Relaxed structures: Cmcm BaPd(010) on R3m Ga3PO7(11-20)

3 cells of BaPd(010) on 2 of Ga3PO7(11-20), with [101] along [1-102]; the film is strained by +2.2% and −1.2% in the plane and −0.4% along its normal. The learned potential PET-MAD placed the film on the substrate, for up to three pairs of terminations. DFT then relaxed up to 6 Å on each side of the interface, with the rest of the substrate held and the rest of the film rigid, and the same atoms of each slab alone.

The interface (12 Ba, 30 Ga, 70 O, 10 P and 12 Pd atoms), relaxed in r2SCAN+rVV10:
134
Lattice="-2.1013 6.041 0 -8.0555 -6.041 0 0 0 43.2" pbc="T T F"
O -9.192 -0.883 6.736
O -4.114 -0.883 6.736
O -6.218 -3.358 7.081
Ga -4.708 -2.436 7.141
O -3.241 2.683 7.081
Ga -1.731 3.604 7.141
O -8.33 -2.74 8.33
O -5.353 3.301 8.33
P -7.002 -3.528 8.431
Ga -8.475 -0.499 8.432
Ga -3.397 -0.499 8.432
P -4.025 2.513 8.431
O -6.841 0.133 8.457
O -1.763 0.133 8.457
O -7.435 -4.962 8.557
O -4.458 1.079 8.557
O -6.146 -3.065 9.573
O -3.169 2.976 9.573
O -9.595 -0.989 9.923
O -4.516 -0.989 9.923
Ga -5.859 0.363 9.947
Ga -0.781 0.363 9.947
O -8.673 -4.024 10.881
Ga -4.802 -2.57 10.858
O -5.696 2.017 10.881
Ga -1.825 3.471 10.858
O -7.01 -0.51 11.153
O -1.932 -0.51 11.153
Ga -7.51 -3.8 12.382
O -5.889 -2.884 12.382
O -8.58 -1.952 12.382
O -3.501 -1.952 12.382
P -7.884 -0.54 12.382
P -2.805 -0.54 12.382
O -9.015 0.465 12.382
O -3.936 0.465 12.382
Ga -4.533 2.241 12.382
O -2.912 3.157 12.382
O -7.052 -0.502 13.646
O -1.974 -0.502 13.646
O -8.64 -4.032 13.881
Ga -4.822 -2.622 13.921
O -5.663 2.009 13.881
Ga -1.845 3.419 13.921
O -9.691 -1.011 14.829
O -4.612 -1.011 14.829
Ga -5.872 0.398 14.789
Ga -0.794 0.398 14.789
O -6.001 -3.523 15.064
O -3.024 2.518 15.064
O -7.529 -4.973 16.327
P -6.833 -3.56 16.327
O -7.964 -2.556 16.327
Ga -8.561 -0.78 16.327
Ga -3.482 -0.78 16.327
O -6.94 0.136 16.327
O -1.861 0.136 16.327
O -4.552 1.068 16.327
P -3.856 2.481 16.327
O -4.987 3.486 16.327
O -6.001 -3.523 17.591
O -3.024 2.518 17.591
O -9.691 -1.011 17.826
O -4.612 -1.011 17.826
Ga -5.872 0.398 17.866
Ga -0.794 0.398 17.866
Ga -4.822 -2.622 18.734
Ga -1.845 3.419 18.734
O -8.64 -4.032 18.774
O -5.663 2.009 18.774
O -7.052 -0.502 19.009
O -1.974 -0.502 19.009
Ga -7.51 -3.8 20.272
O -5.889 -2.884 20.272
O -8.58 -1.952 20.272
O -3.501 -1.952 20.272
P -7.884 -0.54 20.272
P -2.805 -0.54 20.272
O -9.015 0.465 20.272
O -3.936 0.465 20.272
Ga -4.533 2.241 20.272
O -2.912 3.157 20.272
O -7.037 -0.495 21.53
O -1.981 -0.506 21.542
O -8.652 -4.011 21.778
Ga -4.821 -2.662 21.783
O -5.648 1.99 21.802
Ga -1.818 3.487 21.795
O -9.702 -0.918 22.702
Ga -0.84 0.445 22.709
O -6.068 -3.54 22.848
O -4.67 -1.093 22.763
Ga -5.914 0.392 22.771
O -3.045 2.576 22.878
P -6.835 -3.411 24.147
O -7.99 -2.422 24.139
Ga -3.404 -0.813 24.066
Ga -8.629 -0.596 24.186
O -1.801 -0.006 24.186
O -4.378 0.95 24.232
P -3.722 2.351 24.203
O -6.97 0.195 24.268
O -4.981 3.269 24.346
O -7.481 -4.793 24.421
O -5.88 -3.036 25.328
O -2.785 2.544 25.398
O -3.826 -1.111 25.91
O -9.347 -0.8 25.918
Ga -5.921 3.052 26.118
Ba -6.116 -0.588 26.541
Ba -1.837 0.197 26.704
Ga -1.536 3.577 26.656
Ba -6.702 -4.63 27.277
Pd -5.717 2.112 28.302
Pd -3.026 3.093 28.554
Pd -8.274 -2.197 28.692
Pd -5.916 -2.924 29.813
Pd -2.138 5.313 29.883
Pd -4.037 1.046 30.032
Ba -3.099 -1.786 30.469
Ba -7.061 0.134 30.692
Ba -1.056 2.023 30.741
Ba -6.077 -2.886 33.22
Ba -4.092 1.141 33.22
Ba -2.108 5.168 33.22
Pd -3.042 -1.873 34.039
Pd -7.128 0.141 34.039
Pd -1.057 2.155 34.039
Pd -7.074 -4.898 35.532
Pd -5.089 -0.871 35.532
Pd -3.104 3.157 35.532
Ba -8.12 -1.877 36.529
Ba -2.049 0.137 36.529
Ba -6.135 2.15 36.529

The strained slab of Cmcm BaPd(010) alone (12 Ba and 12 Pd atoms), relaxed in r2SCAN+rVV10:
24
Lattice="-2.1013 6.041 0 -8.0555 -6.041 0 0 0 22.4" pbc="T T F"
Ba -6.885 -4.882 6.578
Ba -4.9 -0.855 6.579
Ba -2.914 3.172 6.578
Pd -7.936 -1.862 7.53
Pd -1.861 0.151 7.528
Pd -5.951 2.164 7.537
Pd -5.894 -2.867 9.083
Pd -3.904 1.156 9.081
Pd -1.922 5.186 9.083
Ba -2.857 -1.863 9.899
Ba -6.943 0.149 9.899
Ba -0.873 2.164 9.899
Ba -5.897 -2.872 12.467
Ba -3.912 1.155 12.467
Ba -1.927 5.182 12.467
Pd -2.861 -1.859 13.286
Pd -6.947 0.155 13.286
Pd -0.877 2.168 13.286
Pd -6.893 -4.884 14.779
Pd -4.909 -0.857 14.779
Pd -2.924 3.17 14.779
Ba -7.939 -1.863 15.776
Ba -1.869 0.15 15.776
Ba -5.955 2.164 15.776

The interface (12 Ba, 30 Ga, 70 O, 10 P and 12 Pd atoms), relaxed in r2SCAN+rVV10:
134
Lattice="-2.1013 6.041 0 -8.0555 -6.041 0 0 0 43.2" pbc="T T F"
O -9.889 -0.449 6.754
O -4.811 -0.449 6.754
O -5.527 -3.869 7.074
O -2.55 2.172 7.074
Ga -6.077 0.81 7.23
Ga -0.999 0.81 7.23
O -7.478 -2.268 7.521
O -4.5 3.773 7.521
P -6.623 -3.423 8.083
Ga -8.656 -0.84 8.083
Ga -3.578 -0.84 8.083
P -3.646 2.618 8.083
O -7.708 -4.534 8.376
O -4.731 1.507 8.376
O -7.094 0.136 8.597
O -2.016 0.136 8.597
O -6.046 -3.177 9.477
O -3.069 2.864 9.477
O -9.592 -0.974 9.767
O -4.514 -0.974 9.767
Ga -5.839 0.369 9.988
Ga -0.76 0.369 9.988
O -8.68 -4.021 10.848
Ga -4.837 -2.581 10.754
O -5.703 2.02 10.848
Ga -1.86 3.46 10.754
O -6.979 -0.543 11.116
O -1.901 -0.543 11.116
Ga -7.51 -3.8 12.32
O -5.889 -2.884 12.32
O -8.58 -1.952 12.32
O -3.501 -1.952 12.32
P -7.884 -0.54 12.32
P -2.805 -0.54 12.32
O -9.015 0.465 12.32
O -3.936 0.465 12.32
Ga -4.533 2.241 12.32
O -2.912 3.157 12.32
O -7.052 -0.502 13.584
O -1.974 -0.502 13.584
O -8.64 -4.032 13.819
O -5.663 2.009 13.819
Ga -4.822 -2.622 13.859
Ga -1.845 3.419 13.859
Ga -5.872 0.398 14.727
Ga -0.794 0.398 14.727
O -9.691 -1.011 14.767
O -4.612 -1.011 14.767
O -6.001 -3.523 15.002
O -3.024 2.518 15.002
O -7.529 -4.973 16.265
P -6.833 -3.56 16.265
O -7.964 -2.556 16.265
Ga -8.561 -0.78 16.265
Ga -3.482 -0.78 16.265
O -6.94 0.136 16.265
O -1.861 0.136 16.265
O -4.552 1.068 16.265
P -3.856 2.481 16.265
O -4.987 3.486 16.265
O -6.001 -3.523 17.529
O -3.024 2.518 17.529
O -9.691 -1.011 17.764
O -4.612 -1.011 17.764
Ga -5.872 0.398 17.804
Ga -0.794 0.398 17.804
O -8.64 -4.032 18.712
Ga -4.822 -2.622 18.672
O -5.663 2.009 18.712
Ga -1.845 3.419 18.672
O -7.052 -0.502 18.947
O -1.974 -0.502 18.947
Ga -7.51 -3.8 20.21
O -5.889 -2.884 20.21
O -8.58 -1.952 20.21
O -3.501 -1.952 20.21
P -7.884 -0.54 20.21
P -2.805 -0.54 20.21
O -9.015 0.465 20.21
O -3.936 0.465 20.21
Ga -4.533 2.241 20.21
O -2.912 3.157 20.21
O -2.044 -0.53 21.52
O -7.05 -0.422 21.483
O -0.683 1.937 21.575
Ga -4.79 -2.684 21.737
O -5.611 1.991 21.706
Ga -1.812 3.457 21.742
O -9.738 -0.853 22.452
O -4.626 -1.097 22.644
Ga -0.9 0.443 22.631
Ga -5.781 0.395 22.681
O -5.685 -3.635 23.137
O -2.629 2.63 23.219
O -7.854 -2.397 23.257
Ga -8.482 -0.706 23.788
P -6.944 -3.373 23.958
O -4.37 1.004 23.976
O -7.631 -4.755 24.122
Ga -3.419 -0.845 24.064
O -4.902 3.372 24.101
O -1.776 -0.003 24.238
P -3.722 2.402 24.248
O -6.838 0.025 24.252
O -9.392 -1.035 25.307
O -6.638 -2.858 25.385
O -4.362 -1.16 25.626
Ga -0.475 0.288 25.712
O -3.246 2.372 25.699
Ga -6.222 -0.934 25.91
Ba -6.349 2.359 26.261
Ba -1.252 3.557 27.205
Ba -3.363 0.219 27.528
Pd -0.284 0.677 28.139
Pd -6.621 -0.636 28.277
Pd -4.405 3.14 28.837
Pd -4.551 -1.803 29.805
Pd -8.559 0.045 29.949
Pd -2.211 1.985 29.991
Ba -7.316 -2.99 30.503
Ba -5.544 1.131 30.71
Ba -3.362 5.081 30.778
Ba -4.358 -1.938 33.254
Ba -8.444 0.075 33.254
Ba -2.373 2.089 33.254
Pd -7.394 -2.938 34.074
Pd -1.323 -0.925 34.074
Pd -5.409 1.089 34.074
Pd -5.355 -3.95 35.566
Pd -9.441 -1.936 35.566
Pd -3.37 0.077 35.566
Ba -8.386 -4.956 36.563
Ba -6.401 -0.929 36.563
Ba -4.416 3.098 36.563
